Relaxed structures from a DFT study of the gas-phase addition MoO2F2 + Si2H6 → MoO(SiH3O)(SiH3)F2

They can include metastable forms and fragments. Learned potentials proposed many of the starting structures.

A free molecule (2 F, 6 H, 1 Mo, 2 O and 2 Si atoms, singlet), relaxed in ωB97X-D3(BJ):
13
pbc="F F F"
Mo -1.599 -0.089 -0.232
F -2.385 -1.279 0.993
F -2.131 -1.287 -1.56
O -2.386 1.309 0.147
O -0.098 0.48 -1.129
Si 1.533 0.599 -1.429
H 1.701 0.564 -2.899
H 2.218 -0.553 -0.795
H 2.032 1.875 -0.868
Si 0.041 -0.341 1.686
H 0.582 -1.715 1.518
H 1.158 0.636 1.591
H -0.665 -0.199 2.978
